Relaxed structures from a DFT study of these cases:
- the reaction benzotriazole → C6H4N3* + H* (by N-H scission, opening one of the surface's Si-O bonds) on methylated amorphous SiO2 (a model of SiOCH), with 2.8 Si-CH3 and 1.4 OH per nm²
- the reaction OH* + benzotriazole → C6H4N3* + H2O on methylated amorphous SiO2 (a model of SiOCH), with 2.8 Si-CH3 and 1.4 OH per nm²
- benzotriazole adsorbed on methylated amorphous SiO2 (a model of SiOCH), with 2.8 Si-CH3 and 1.4 OH per nm²

They can include metastable forms and reference structures, such as a clean host or a free molecule. Learned potentials proposed many of the starting structures, and made any amorphous part.

A slab (C10H25N3O56Si29), relaxed in r2SCAN+rVV10 with the first 34 atoms held:
123
Lattice="12.0481 0 0 -0.1842 12.0409 0 0 0 32.5" pbc="T T F"
H 6.495 8.504 6
H 1.397 2.37 6.221
H 5.891 4.253 6.189
H 11.44 11.547 6.236
O 0.269 11.59 6.618
O 0.771 2.226 6.933
O 8.161 3.645 7.092
H 10.634 4.226 7.212
Si 6.606 3.958 7.436
Si 6.571 8.685 7.449
Si 0.771 0.764 7.654
O 7.192 10.182 7.744
H 2.94 4.14 7.884
Si 9.444 3.98 8.027
O 5.941 2.668 8.148
O 7.549 7.546 8.092
O 5.076 8.57 8.086
O 2.237 0.405 8.21
O 6.488 5.182 8.481
O 9.145 0.083 8.704
O 11.695 0.874 8.784
O 9.067 5.368 8.81
O 3.884 10.753 8.875
O 9.703 2.679 8.951
Si 7.654 6.183 8.968
Si 7.948 10.878 9
Si 3.326 0.06 9.346
Si 10.2 1.178 9.301
Si 4.285 9.267 9.312
O 8.806 9.659 9.647
O 2.968 8.441 9.835
O 6.863 11.426 10.101
O 5.329 9.28 10.562
O 2.308 11.819 10.685
Si 3.009 4.296 9.333
O 3.011 5.891 9.47
O 4.477 1.162 9.663
Si 5.366 2.516 9.668
O 4.379 3.743 9.991
O 1.798 3.596 10.157
O 7.312 6.464 10.516
Si 2.852 7.023 10.581
O 6.542 2.644 10.801
O 10.333 1.088 10.904
Si 9.209 9.487 11.213
O 1.413 6.789 11.294
O 10.683 10.04 11.486
O 11.737 3.245 11.576
O 4.139 7.034 11.583
Si 1.309 3.307 11.678
O 9.029 7.972 11.717
Si 7.101 11.473 11.712
O 9.052 3.153 11.893
Si 7.686 7.095 11.948
Si 4.978 8.399 11.921
O 7.948 0.855 12.022
Si 10.476 2.314 11.952
Si 7.584 2.415 12.024
Si 2.018 0.289 12.136
O 8.174 10.35 12.098
O 1.988 1.924 12.221
O 0.329 11.83 12.354
O 6.421 7.966 12.514
O 1.705 4.57 12.648
Si 1.17 6.115 12.757
Si 11.444 10.602 12.798
O 5.881 11.306 12.763
O 4.016 9.24 12.902
O 8.01 5.965 13.031
O 2.777 11.592 13.218
O 0.282 9.341 13.282
O 10.755 1.788 13.44
O 11.709 6.112 13.36
O 7.042 2.731 13.524
H 9.232 3.894 13.719
O 1.94 7.165 13.746
O 10.423 11.223 13.906
Si 3.358 10.278 13.967
Si 1.141 8.472 14.349
Si 5.964 11.255 14.421
Si 10.297 0.674 14.533
O 9.152 4.261 14.611
Si 8.508 5.764 14.569
O 8.708 0.924 14.741
H 7.011 9.12 14.75
H 8.268 10.351 14.704
Si 7.381 1.848 14.885
Si 11.313 6.468 14.938
O 2.27 9.493 14.883
O 6.174 0.744 14.988
O 9.721 6.79 14.958
O 4.529 10.733 14.966
C 7.266 10.134 15.063
H 6.222 5.503 15.427
O 0.069 7.841 15.385
C 7.113 6.054 15.731
H 6.864 7.117 15.731
H 11.42 4.153 15.777
N 2.535 0.805 15.926
O 10.978 0.885 15.956
H 4.545 1.083 16.032
H 11.958 0.953 16.115
H 0.884 5.036 16.066
C 11.841 5.115 16.067
H 7.264 10.166 16.155
N 3.649 1.334 16.45
C 7.331 2.763 16.476
H 6.506 3.475 16.509
N 1.511 1.277 16.561
H 8.26 3.294 16.667
H 7.369 5.777 16.755
H 11.536 5.335 17.093
H 7.184 2.023 17.266
C 1.945 2.143 17.53
C 3.348 2.188 17.467
C 4.098 2.979 18.339
H 5.178 3.01 18.305
H 0.154 2.851 18.509
C 1.235 2.894 18.469
C 1.976 3.682 19.325
C 3.383 3.721 19.259
H 3.922 4.352 19.955
H 1.471 4.286 20.068

A slab (C10H25N3O56Si29), relaxed in r2SCAN+rVV10 with the first 34 atoms held:
123
Lattice="12.0481 0 0 -0.1842 12.0409 0 0 0 32.5" pbc="T T F"
H 6.495 8.504 6
H 1.397 2.37 6.221
H 5.891 4.253 6.189
H 11.44 11.547 6.236
O 0.269 11.59 6.618
O 0.771 2.226 6.933
O 8.161 3.645 7.092
H 10.634 4.226 7.212
Si 6.606 3.958 7.436
Si 6.571 8.685 7.449
Si 0.771 0.764 7.654
O 7.192 10.182 7.744
H 2.94 4.14 7.884
Si 9.444 3.98 8.027
O 5.941 2.668 8.148
O 7.549 7.546 8.092
O 5.076 8.57 8.086
O 2.237 0.405 8.21
O 6.488 5.182 8.481
O 9.145 0.083 8.704
O 11.695 0.874 8.784
O 9.067 5.368 8.81
O 3.884 10.753 8.875
O 9.703 2.679 8.951
Si 7.654 6.183 8.968
Si 7.948 10.878 9
Si 3.326 0.06 9.346
Si 10.2 1.178 9.301
Si 4.285 9.267 9.312
O 8.806 9.659 9.647
O 2.968 8.441 9.835
O 6.863 11.426 10.101
O 5.329 9.28 10.562
O 2.308 11.819 10.685
Si 3.022 4.296 9.33
O 3.009 5.889 9.477
O 4.47 1.166 9.666
Si 5.372 2.514 9.672
O 4.389 3.746 9.993
O 1.813 3.575 10.145
O 7.3 6.465 10.514
Si 2.845 7.025 10.585
O 6.541 2.63 10.809
O 10.33 1.085 10.903
Si 9.199 9.481 11.215
O 1.403 6.778 11.292
O 11.733 3.253 11.537
O 10.677 10.024 11.487
O 4.128 7.038 11.592
Si 1.297 3.314 11.656
O 9.013 7.966 11.717
Si 7.093 11.471 11.716
Si 10.47 2.324 11.935
O 9.049 3.154 11.872
Si 4.965 8.409 11.923
Si 7.583 2.416 12.04
Si 7.668 7.091 11.952
Si 2 0.277 12.131
O 7.937 0.851 12.056
O 8.172 10.351 12.096
O 1.974 1.928 12.242
O 0.311 11.83 12.328
O 6.403 7.966 12.52
O 1.709 4.564 12.639
O 5.862 11.276 12.744
Si 1.166 6.117 12.763
Si 11.423 10.608 12.796
O 3.973 9.262 12.867
O 7.988 5.958 13.031
O 0.273 9.362 13.298
O 2.738 11.629 13.267
O 10.781 1.816 13.42
O 11.719 6.089 13.383
O 7.07 2.772 13.535
H 9.239 3.897 13.746
O 1.94 7.182 13.731
O 10.399 11.256 13.883
Si 3.355 10.288 13.969
H 2.446 2.29 14.169
Si 1.136 8.482 14.354
Si 5.966 11.264 14.413
Si 10.321 0.713 14.526
H 3.735 4.983 14.501
O 9.187 4.293 14.625
Si 8.513 5.782 14.567
H 7.065 9.135 14.723
H 8.281 10.405 14.726
O 8.765 1.023 14.819
O 6.211 0.75 14.92
Si 7.375 1.88 14.913
O 9.715 6.836 14.914
O 2.269 9.499 14.884
Si 11.298 6.476 14.954
O 4.535 10.723 14.952
C 7.277 10.153 15.056
N 2.442 2.454 15.168
O 0.072 7.844 15.386
C 3.501 4.726 15.527
H 6.282 5.427 15.497
H 11.536 4.152 15.748
C 7.134 6.06 15.741
H 6.813 7.103 15.677
H 0.046 0.906 15.918
O 11.122 0.89 15.9
C 2.907 3.512 15.875
N 1.871 1.547 15.995
C 11.771 5.145 16.129
H 7.25 10.17 16.148
H 0.793 5.21 16.341
H 4.171 6.572 16.352
C 7.222 2.787 16.497
H 6.293 3.358 16.543
C 3.74 5.602 16.569
H 8.063 3.444 16.698
H 7.424 5.865 16.775
H 11.246 5.272 17.08
N 1.956 1.965 17.215
C 2.588 3.182 17.206
H 7.179 2.028 17.282
C 3.435 5.28 17.908
C 2.865 4.07 18.248
H 3.647 6.009 18.68
H 2.617 3.817 19.271

A slab (C10H25N3O56Si29), relaxed in r2SCAN+rVV10 with the first 34 atoms held:
123
Lattice="12.0481 0 0 -0.1842 12.0409 0 0 0 32.5" pbc="T T F"
H 6.495 8.504 6
H 1.397 2.37 6.221
H 5.891 4.253 6.189
H 11.44 11.547 6.236
O 0.269 11.59 6.618
O 0.771 2.226 6.933
O 8.161 3.645 7.092
H 10.634 4.226 7.212
Si 6.606 3.958 7.436
Si 6.571 8.685 7.449
Si 0.771 0.764 7.654
O 7.192 10.182 7.744
H 2.94 4.14 7.884
Si 9.444 3.98 8.027
O 5.941 2.668 8.148
O 7.549 7.546 8.092
O 5.076 8.57 8.086
O 2.237 0.405 8.21
O 6.488 5.182 8.481
O 9.145 0.083 8.704
O 11.695 0.874 8.784
O 9.067 5.368 8.81
O 3.884 10.753 8.875
O 9.703 2.679 8.951
Si 7.654 6.183 8.968
Si 7.948 10.878 9
Si 3.326 0.06 9.346
Si 10.2 1.178 9.301
Si 4.285 9.267 9.312
O 8.806 9.659 9.647
O 2.968 8.441 9.835
O 6.863 11.426 10.101
O 5.329 9.28 10.562
O 2.308 11.819 10.685
Si 3.016 4.294 9.327
O 3.037 5.889 9.463
O 4.475 1.162 9.662
Si 5.369 2.512 9.671
O 4.379 3.738 10.003
O 1.792 3.596 10.13
O 7.314 6.45 10.526
Si 2.846 7.022 10.568
O 6.534 2.632 10.815
O 10.324 1.087 10.903
O 1.393 6.779 11.245
Si 9.2 9.474 11.212
O 11.722 3.263 11.542
O 10.678 10.026 11.468
Si 1.292 3.318 11.649
O 4.131 7.034 11.582
O 9.015 7.961 11.727
Si 7.093 11.461 11.715
Si 10.468 2.327 11.934
O 9.04 3.151 11.88
Si 4.954 8.421 11.927
Si 7.577 2.408 12.043
Si 7.663 7.097 11.966
Si 2 0.298 12.129
O 7.93 0.844 12.059
O 8.182 10.351 12.096
O 1.964 1.933 12.197
O 0.312 11.831 12.324
O 6.4 7.987 12.501
O 1.707 4.582 12.607
Si 1.147 6.122 12.716
O 5.865 11.255 12.742
O 3.932 9.294 12.814
Si 11.432 10.6 12.774
H 4.717 5.497 13.078
O 7.929 5.987 13.089
O 11.698 6.101 13.326
O 0.266 9.35 13.275
O 2.728 11.651 13.278
O 10.773 1.802 13.416
O 7.051 2.757 13.536
H 9.229 3.923 13.691
O 1.917 7.186 13.68
H 4.123 2.629 13.831
Si 3.342 10.29 13.949
O 10.413 11.233 13.884
N 4.509 5.515 14.066
Si 1.138 8.475 14.33
Si 5.964 11.231 14.411
Si 10.308 0.689 14.5
O 9.179 4.277 14.588
Si 8.521 5.776 14.602
N 4.489 6.711 14.698
H 8.259 10.312 14.703
O 8.767 1.017 14.813
C 3.905 3.15 14.753
H 6.995 9.083 14.768
O 6.224 0.716 14.919
Si 7.367 1.864 14.911
C 4.076 4.528 14.889
Si 11.318 6.465 14.912
O 9.739 6.826 14.898
O 2.246 9.516 14.865
O 4.52 10.716 14.938
C 7.255 10.102 15.061
O 0.081 7.832 15.365
H 11.414 4.148 15.748
H 3.34 1.402 15.823
O 11.122 0.866 15.887
C 3.46 2.477 15.875
H 6.454 5.344 15.876
C 7.3 6.022 15.939
N 4.077 6.544 15.908
H 6.917 7.042 15.927
H 11.941 0.384 16.007
H 0.884 5.025 16.017
C 11.842 5.108 16.033
C 3.808 5.207 16.092
H 7.248 10.152 16.152
C 7.242 2.74 16.513
H 6.294 3.269 16.615
H 8.066 3.423 16.694
H 7.791 5.864 16.902
C 3.194 3.144 17.089
H 11.552 5.328 17.063
C 3.363 4.509 17.218
H 7.263 1.961 17.28
H 2.855 2.566 17.939
H 3.162 5.027 18.147

A slab (C10H25N3O56Si29), relaxed in r2SCAN+rVV10 with the first 34 atoms held:
123
Lattice="12.0481 0 0 -0.1842 12.0409 0 0 0 32.5" pbc="T T F"
H 6.495 8.504 6
H 1.397 2.37 6.221
H 5.891 4.253 6.189
H 11.44 11.547 6.236
O 0.269 11.59 6.618
O 0.771 2.226 6.933
O 8.161 3.645 7.092
H 10.634 4.226 7.212
Si 6.606 3.958 7.436
Si 6.571 8.685 7.449
Si 0.771 0.764 7.654
O 7.192 10.182 7.744
H 2.94 4.14 7.884
Si 9.444 3.98 8.027
O 5.941 2.668 8.148
O 7.549 7.546 8.092
O 5.076 8.57 8.086
O 2.237 0.405 8.21
O 6.488 5.182 8.481
O 9.145 0.083 8.704
O 11.695 0.874 8.784
O 9.067 5.368 8.81
O 3.884 10.753 8.875
O 9.703 2.679 8.951
Si 7.654 6.183 8.968
Si 7.948 10.878 9
Si 3.326 0.06 9.346
Si 10.2 1.178 9.301
Si 4.285 9.267 9.312
O 8.806 9.659 9.647
O 2.968 8.441 9.835
O 6.863 11.426 10.101
O 5.329 9.28 10.562
O 2.308 11.819 10.685
Si 3.017 4.295 9.327
O 3.041 5.889 9.464
O 4.475 1.162 9.661
Si 5.368 2.511 9.67
O 4.379 3.737 10.002
O 1.792 3.598 10.128
O 7.314 6.447 10.527
Si 2.846 7.023 10.567
O 6.531 2.626 10.816
O 10.323 1.09 10.903
O 1.391 6.78 11.239
Si 9.201 9.473 11.213
O 11.718 3.272 11.531
O 10.679 10.022 11.472
Si 1.289 3.318 11.645
O 4.129 7.035 11.586
O 9.014 7.959 11.725
Si 7.094 11.461 11.715
Si 10.464 2.337 11.925
O 9.034 3.157 11.87
Si 4.954 8.422 11.928
Si 7.576 2.407 12.041
Si 7.663 7.095 11.966
Si 1.996 0.295 12.13
O 7.933 0.843 12.065
O 8.178 10.347 12.095
O 1.955 1.933 12.193
O 0.308 11.826 12.325
O 6.399 7.982 12.502
O 1.701 4.584 12.604
Si 1.144 6.126 12.711
O 5.865 11.256 12.741
O 3.936 9.295 12.816
Si 11.425 10.602 12.783
H 4.678 5.521 13.09
O 7.935 5.986 13.09
O 11.693 6.104 13.319
O 0.248 9.35 13.297
O 2.729 11.649 13.273
O 10.765 1.824 13.412
O 7.057 2.758 13.537
H 9.219 3.914 13.701
O 1.912 7.188 13.676
H 4.059 2.651 13.822
O 10.385 11.242 13.867
Si 3.34 10.292 13.951
N 4.486 5.53 14.081
Si 1.136 8.476 14.339
Si 5.964 11.227 14.409
Si 10.321 0.694 14.487
O 9.176 4.273 14.597
Si 8.521 5.776 14.604
N 4.481 6.722 14.723
H 7.003 9.079 14.748
H 8.262 10.317 14.712
O 8.785 1.039 14.84
C 3.859 3.166 14.753
O 6.236 0.711 14.918
Si 7.37 1.865 14.912
C 4.05 4.54 14.9
Si 11.321 6.462 14.906
O 9.743 6.818 14.908
O 2.252 9.508 14.864
O 4.52 10.72 14.938
C 7.254 10.096 15.056
O 0.089 7.815 15.376
H 11.422 4.135 15.656
O 11.267 0.76 15.798
H 3.26 1.417 15.808
C 3.41 2.488 15.87
H 6.449 5.347 15.872
C 7.295 6.025 15.936
N 4.078 6.548 15.935
H 6.912 7.045 15.92
H 0.886 5.001 16.002
C 11.843 5.079 16.001
C 3.798 5.212 16.111
H 7.235 10.132 16.148
H 11.251 1.561 16.325
C 7.216 2.745 16.511
H 6.256 3.256 16.597
H 8.02 3.449 16.701
H 7.781 5.871 16.903
H 11.527 5.255 17.032
C 3.165 3.148 17.093
C 3.355 4.509 17.235
H 7.237 1.97 17.282
H 2.825 2.564 17.939
H 3.171 5.021 18.171

A slab (C10H25N3O56Si29), relaxed in r2SCAN+rVV10 with the first 34 atoms held:
123
Lattice="12.0481 0 0 -0.1842 12.0409 0 0 0 32.5" pbc="T T F"
H 6.495 8.504 6
H 1.397 2.37 6.221
H 5.891 4.253 6.189
H 11.44 11.547 6.236
O 0.269 11.59 6.618
O 0.771 2.226 6.933
O 8.161 3.645 7.092
H 10.634 4.226 7.212
Si 6.606 3.958 7.436
Si 6.571 8.685 7.449
Si 0.771 0.764 7.654
O 7.192 10.182 7.744
H 2.94 4.14 7.884
Si 9.444 3.98 8.027
O 5.941 2.668 8.148
O 7.549 7.546 8.092
O 5.076 8.57 8.086
O 2.237 0.405 8.21
O 6.488 5.182 8.481
O 9.145 0.083 8.704
O 11.695 0.874 8.784
O 9.067 5.368 8.81
O 3.884 10.753 8.875
O 9.703 2.679 8.951
Si 7.654 6.183 8.968
Si 7.948 10.878 9
Si 3.326 0.06 9.346
Si 10.2 1.178 9.301
Si 4.285 9.267 9.312
O 8.806 9.659 9.647
O 2.968 8.441 9.835
O 6.863 11.426 10.101
O 5.329 9.28 10.562
O 2.308 11.819 10.685
Si 3.017 4.296 9.33
O 3.012 5.89 9.474
O 4.472 1.165 9.667
Si 5.37 2.515 9.671
O 4.384 3.744 9.993
O 1.804 3.584 10.138
O 7.294 6.46 10.518
Si 2.84 7.024 10.581
O 6.537 2.633 10.812
O 10.331 1.087 10.903
Si 9.185 9.474 11.22
O 1.398 6.791 11.286
O 11.732 3.256 11.539
O 10.66 10.017 11.506
O 4.122 7.039 11.591
Si 1.299 3.32 11.657
O 8.992 7.959 11.725
Si 7.09 11.476 11.714
Si 10.475 2.326 11.938
O 9.055 3.159 11.862
Si 4.953 8.412 11.915
O 7.94 0.853 12.05
Si 7.594 2.42 12.033
Si 7.642 7.092 11.96
Si 1.977 0.296 12.113
O 8.157 10.347 12.1
O 1.966 1.928 12.21
O 0.295 11.832 12.314
O 6.385 7.982 12.523
O 1.705 4.577 12.62
O 5.852 11.294 12.737
Si 1.176 6.122 12.76
O 3.958 9.278 12.848
Si 11.414 10.612 12.804
O 7.9 5.972 13.071
O 0.278 9.376 13.3
O 2.705 11.644 13.279
O 10.776 1.819 13.428
O 11.734 6.092 13.388
O 7.089 2.779 13.528
H 4.466 3.052 13.5
H 9.24 3.961 13.738
O 1.947 7.2 13.717
H 5.009 5.424 13.936
O 10.412 11.264 13.908
Si 3.345 10.285 13.955
Si 1.137 8.485 14.349
C 4.08 3.561 14.373
Si 5.955 11.286 14.405
Si 10.321 0.724 14.543
O 9.179 4.344 14.622
C 4.377 4.882 14.631
Si 8.51 5.835 14.583
H 2.772 0.921 14.72
H 7.026 9.148 14.733
H 8.257 10.403 14.725
O 8.754 1.011 14.808
O 9.711 6.923 14.807
O 6.196 0.774 14.908
Si 7.378 1.889 14.908
Si 11.274 6.506 14.937
O 2.268 9.507 14.885
O 4.511 10.759 14.936
C 7.25 10.165 15.058
N 2.633 1.722 15.324
C 3.222 2.938 15.279
O 0.081 7.848 15.386
H 11.512 4.184 15.737
C 3.877 5.552 15.769
H 6.905 7.156 15.84
O 11.079 0.915 15.935
H 6.458 5.448 15.91
C 7.294 6.139 15.919
H 4.146 6.591 15.922
H -0.009 0.997 16.078
C 11.603 5.182 16.164
H 7.225 10.191 16.15
N 1.794 1.638 16.382
C 2.704 3.595 16.408
C 7.238 2.789 16.495
H 6.294 3.331 16.559
H 0.554 5.294 16.58
H 8.065 3.467 16.681
C 3.055 4.923 16.68
H 7.796 6.06 16.886
N 1.83 2.75 17.044
H 10.895 5.245 16.993
H 7.233 2.028 17.28
H 2.677 5.432 17.557

A slab (C10H25N3O56Si29), relaxed in r2SCAN+rVV10 with the first 34 atoms held:
123
Lattice="12.0481 0 0 -0.1842 12.0409 0 0 0 32.5" pbc="T T F"
H 6.495 8.504 6
H 1.397 2.37 6.221
H 5.891 4.253 6.189
H 11.44 11.547 6.236
O 0.269 11.59 6.618
O 0.771 2.226 6.933
O 8.161 3.645 7.092
H 10.634 4.226 7.212
Si 6.606 3.958 7.436
Si 6.571 8.685 7.449
Si 0.771 0.764 7.654
O 7.192 10.182 7.744
H 2.94 4.14 7.884
Si 9.444 3.98 8.027
O 5.941 2.668 8.148
O 7.549 7.546 8.092
O 5.076 8.57 8.086
O 2.237 0.405 8.21
O 6.488 5.182 8.481
O 9.145 0.083 8.704
O 11.695 0.874 8.784
O 9.067 5.368 8.81
O 3.884 10.753 8.875
O 9.703 2.679 8.951
Si 7.654 6.183 8.968
Si 7.948 10.878 9
Si 3.326 0.06 9.346
Si 10.2 1.178 9.301
Si 4.285 9.267 9.312
O 8.806 9.659 9.647
O 2.968 8.441 9.835
O 6.863 11.426 10.101
O 5.329 9.28 10.562
O 2.308 11.819 10.685
Si 3.01 4.296 9.332
O 3.01 5.892 9.469
O 4.476 1.163 9.663
Si 5.365 2.517 9.668
O 4.379 3.744 9.99
O 1.798 3.597 10.157
O 7.313 6.463 10.516
Si 2.852 7.023 10.58
O 6.541 2.645 10.801
O 10.333 1.088 10.904
Si 9.208 9.488 11.214
O 1.413 6.789 11.295
O 10.682 10.043 11.488
O 11.739 3.246 11.573
O 4.141 7.032 11.58
Si 1.311 3.308 11.678
O 9.031 7.972 11.717
Si 7.1 11.475 11.712
Si 10.476 2.316 11.949
O 9.052 3.155 11.888
Si 7.689 7.093 11.948
Si 4.981 8.395 11.92
O 7.947 0.856 12.023
Si 7.585 2.417 12.022
Si 2.017 0.289 12.136
O 8.172 10.35 12.098
O 1.989 1.924 12.219
O 0.327 11.833 12.355
O 6.424 7.963 12.514
O 1.705 4.571 12.649
Si 1.17 6.115 12.758
Si 11.441 10.606 12.8
O 5.879 11.309 12.763
O 4.022 9.234 12.906
O 8.015 5.963 13.03
O 2.775 11.584 13.214
O 0.279 9.344 13.286
O 10.752 1.794 13.438
O 11.709 6.112 13.362
O 7.047 2.736 13.524
H 9.24 3.893 13.719
O 1.939 7.167 13.745
O 10.419 11.228 13.905
Si 3.359 10.274 13.963
Si 1.139 8.474 14.35
Si 5.959 11.261 14.421
Si 10.297 0.681 14.532
O 9.16 4.26 14.61
Si 8.511 5.761 14.568
O 8.707 0.923 14.743
H 8.26 10.353 14.703
H 7 9.125 14.758
Si 7.382 1.851 14.884
Si 11.314 6.468 14.94
O 2.27 9.494 14.883
O 6.169 0.752 14.982
O 9.721 6.789 14.96
O 4.522 10.742 14.966
C 7.258 10.14 15.066
H 6.228 5.481 15.422
O 0.069 7.841 15.387
C 7.112 6.043 15.726
H 6.851 7.104 15.718
N 2.498 1.035 15.803
H 11.44 4.148 15.766
O 10.989 0.893 15.949
H 4.521 1.151 15.961
H 11.957 1.085 16.081
H 0.886 5.051 16.087
C 11.843 5.114 16.07
H 7.26 10.177 16.158
N 3.637 1.432 16.385
N 1.499 1.502 16.481
C 7.336 2.759 16.479
H 6.495 3.45 16.535
H 8.255 3.308 16.661
H 7.367 5.776 16.752
H 11.516 5.324 17.091
H 7.221 2.007 17.264
C 1.977 2.227 17.541
C 3.381 2.186 17.488
C 4.172 2.824 18.445
H 5.252 2.789 18.418
H 0.227 2.94 18.587
C 1.309 2.916 18.554
C 3.497 3.505 19.44
C 2.09 3.552 19.496
H 4.068 4.017 20.205
H 1.619 4.101 20.302

A slab (C10H23N3O55Si29), relaxed in r2SCAN+rVV10 with the first 34 atoms held:
120
Lattice="12.0481 0 0 -0.1842 12.0409 0 0 0 32.5" pbc="T T F"
H 6.495 8.504 6
H 1.397 2.37 6.221
H 5.891 4.253 6.189
H 11.44 11.547 6.236
O 0.269 11.591 6.618
O 0.771 2.226 6.933
O 8.161 3.645 7.092
H 10.633 4.226 7.212
Si 6.606 3.958 7.436
Si 6.571 8.685 7.449
Si 0.771 0.764 7.654
O 7.192 10.182 7.744
H 2.94 4.14 7.884
Si 9.444 3.98 8.027
O 5.941 2.668 8.148
O 7.549 7.546 8.092
O 5.076 8.57 8.086
O 2.237 0.405 8.21
O 6.488 5.182 8.481
O 9.145 0.083 8.704
O 11.695 0.874 8.784
O 9.067 5.368 8.81
O 3.884 10.753 8.875
O 9.703 2.679 8.951
Si 7.654 6.183 8.968
Si 7.948 10.878 9.001
Si 3.326 0.06 9.347
Si 10.2 1.178 9.301
Si 4.285 9.267 9.312
O 8.806 9.659 9.647
O 2.968 8.441 9.835
O 6.863 11.426 10.101
O 5.329 9.28 10.562
O 2.308 11.819 10.685
Si 3.015 4.299 9.332
O 3.008 5.893 9.474
O 4.473 1.164 9.659
Si 5.365 2.513 9.67
O 4.386 3.747 9.989
O 1.804 3.596 10.152
O 7.304 6.459 10.517
Si 2.846 7.026 10.585
O 6.526 2.611 10.824
O 10.324 1.092 10.901
Si 9.204 9.473 11.211
O 1.407 6.796 11.299
O 11.726 3.274 11.54
O 10.687 10.008 11.473
O 4.134 7.035 11.585
Si 1.301 3.319 11.669
O 9.018 7.961 11.717
Si 7.098 11.466 11.714
O 9.029 3.167 11.846
Si 10.458 2.354 11.902
Si 4.97 8.402 11.919
Si 7.58 2.407 12.042
Si 7.673 7.086 11.953
Si 1.998 0.294 12.134
O 7.952 0.842 12.073
O 8.18 10.348 12.094
O 1.958 1.929 12.216
O 0.303 11.832 12.3
O 6.411 7.964 12.516
O 1.687 4.577 12.645
O 5.869 11.28 12.745
Si 1.157 6.124 12.763
Si 11.45 10.595 12.768
O 3.989 9.252 12.876
O 7.998 5.959 13.038
O 2.736 11.611 13.249
O 0.291 9.357 13.284
O 10.724 1.825 13.395
O 11.698 6.124 13.368
O 7.102 2.743 13.556
H 9.215 3.9 13.741
O 1.931 7.171 13.752
O 10.381 11.226 13.846
Si 3.35 10.283 13.957
Si 10.288 0.674 14.427
Si 1.139 8.483 14.359
Si 5.966 11.247 14.41
O 9.165 4.279 14.628
Si 8.5 5.774 14.58
H 7.038 9.102 14.69
H 8.269 10.354 14.725
O 6.249 0.722 14.95
O 8.802 1.004 14.907
Si 7.392 1.867 14.939
Si 11.299 6.488 14.947
O 2.277 9.493 14.889
O 4.523 10.738 14.948
O 9.706 6.814 14.955
C 7.259 10.11 15.044
H 6.231 5.455 15.442
O 0.053 7.866 15.384
N 0.612 0.43 15.574
C 7.097 6.05 15.733
H 6.807 7.102 15.698
N 11.403 0.843 15.786
H 11.398 4.187 15.825
H 0.868 5.067 16.09
C 11.826 5.151 16.091
H 7.225 10.106 16.136
H 3.366 0.367 16.302
C 7.249 2.773 16.522
C 1.295 0.98 16.593
H 6.329 3.356 16.57
H 8.102 3.416 16.72
N 11.2 1.624 16.848
H 7.356 5.813 16.765
C 2.665 0.925 16.91
H 11.521 5.388 17.114
H 7.202 2.013 17.306
C 0.379 1.723 17.393
C 3.065 1.624 18.022
H 4.112 1.619 18.303
C 0.812 2.421 18.534
C 2.151 2.359 18.825
H 0.116 2.983 19.144
H 2.534 2.888 19.69

A slab (C4H20O56Si29), relaxed in r2SCAN+rVV10 with the first 34 atoms held:
109
Lattice="12.0481 0 0 -0.1842 12.0409 0 0 0 32.5" pbc="T T F"
H 6.495 8.504 6
H 1.397 2.37 6.221
H 5.891 4.253 6.189
H 11.44 11.547 6.236
O 0.269 11.59 6.618
O 0.771 2.226 6.933
O 8.161 3.645 7.092
H 10.634 4.226 7.212
Si 6.606 3.958 7.436
Si 6.571 8.685 7.449
Si 0.771 0.764 7.654
O 7.192 10.182 7.744
H 2.94 4.14 7.884
Si 9.444 3.98 8.027
O 5.941 2.668 8.148
O 7.549 7.546 8.092
O 5.076 8.57 8.086
O 2.237 0.405 8.21
O 6.488 5.182 8.481
O 9.145 0.083 8.704
O 11.695 0.874 8.784
O 9.067 5.368 8.81
O 3.884 10.753 8.875
O 9.703 2.679 8.951
Si 7.654 6.183 8.968
Si 7.948 10.878 9
Si 3.326 0.06 9.346
Si 10.2 1.178 9.301
Si 4.285 9.267 9.312
O 8.806 9.659 9.647
O 2.968 8.441 9.835
O 6.863 11.426 10.101
O 5.329 9.28 10.562
O 2.308 11.819 10.685
Si 3.015 4.298 9.331
O 3.012 5.892 9.469
O 4.473 1.163 9.661
Si 5.366 2.514 9.669
O 4.383 3.745 9.991
O 1.801 3.598 10.151
O 7.307 6.462 10.517
Si 2.85 7.024 10.58
O 6.536 2.623 10.808
O 10.324 1.088 10.904
Si 9.204 9.48 11.212
O 1.407 6.792 11.288
O 11.727 3.261 11.544
O 10.683 10.025 11.477
O 4.136 7.032 11.582
Si 1.299 3.315 11.667
O 9.02 7.967 11.719
Si 7.094 11.466 11.714
Si 10.465 2.335 11.926
O 9.038 3.157 11.866
Si 4.968 8.402 11.919
Si 7.578 2.411 12.035
Si 7.675 7.091 11.952
Si 2.006 0.293 12.134
O 7.934 0.846 12.069
O 8.179 10.352 12.095
O 1.965 1.928 12.214
O 0.315 11.831 12.336
O 6.409 7.964 12.517
O 1.685 4.575 12.644
O 5.863 11.264 12.741
Si 1.157 6.123 12.752
Si 11.434 10.603 12.784
O 3.976 9.248 12.869
O 8.004 5.965 13.037
O 0.269 9.352 13.293
O 2.74 11.616 13.259
O 10.752 1.82 13.417
O 11.696 6.126 13.354
O 7.073 2.762 13.536
O 1.929 7.171 13.742
H 9.198 3.884 13.753
O 10.39 11.237 13.872
Si 3.354 10.28 13.959
Si 1.135 8.479 14.352
Si 5.965 11.243 14.406
Si 10.318 0.688 14.492
O 9.157 4.276 14.636
Si 8.498 5.775 14.579
H 7.066 9.114 14.697
H 8.28 10.384 14.723
O 6.229 0.725 14.922
O 8.784 1.033 14.859
Si 7.372 1.869 14.907
Si 11.303 6.482 14.933
O 2.266 9.498 14.881
O 4.533 10.714 14.948
O 9.712 6.803 14.963
C 7.275 10.126 15.046
H 6.21 5.52 15.417
O 0.065 7.846 15.388
H 11.396 4.171 15.731
C 7.099 6.068 15.731
H 6.855 7.133 15.733
O 11.264 0.75 15.803
H 0.878 5.024 16.025
C 11.837 5.116 16.046
H 7.241 10.128 16.138
H 11.225 1.536 16.35
C 7.202 2.782 16.488
H 6.3 3.393 16.497
H 8.059 3.411 16.713
H 7.342 5.785 16.756
H 11.542 5.319 17.078
H 7.096 2.033 17.277
